Relaxed surfaces of Zn3WO6 (P-421m)

Miller indices refer to the conventional cell with roughly a = 4.6 Å, c = 10.8 Å. A slab's termination, or an adsorbate's site, needn't be the most stable one. Unless it was free, the lattice is the bulk crystal's, which may come from another functional.

A (001) slab (24 O, 4 W and 12 Zn atoms), relaxed in r2SCAN+rVV10 with the first 22 atoms held:
40
Lattice="4.6395 0 0 0 4.6395 0 0 0 34.9869" pbc="T T F"
Zn 2.32 0 12.08
Zn 0 2.32 12.199
O 1.192 1.128 13.231
O 3.448 3.512 13.231
Zn 0 0 14.326
Zn 2.32 2.32 14.326
O 3.699 1.379 15.338
O 0.941 3.26 15.338
W 0 2.32 16.675
O 1.298 1.022 16.909
O 3.342 3.618 16.909
O 3.618 1.298 18.077
O 1.022 3.342 18.077
W 2.32 0 18.312
O 1.379 0.941 19.649
O 3.26 3.699 19.649
Zn 0 0 20.66
Zn 2.32 2.32 20.66
O 3.512 1.192 21.756
O 1.128 3.448 21.756
Zn 2.32 0 22.788
Zn 0 2.32 22.906
O 3.327 1.007 6.758
O 1.313 3.632 6.758
W 2.32 0 7.701
O 1.286 1.034 8.904
O 3.354 3.605 8.904
Zn 0 0 9.95
Zn 2.32 2.32 9.95
O 3.507 1.187 11.048
O 1.133 3.453 11.048
O 1.187 1.133 23.939
O 3.453 3.507 23.939
Zn 0 0 25.037
Zn 2.32 2.32 25.037
O 3.605 1.286 26.083
O 1.034 3.354 26.083
W 0 2.32 27.286
O 1.007 1.313 28.229
O 3.632 3.327 28.229
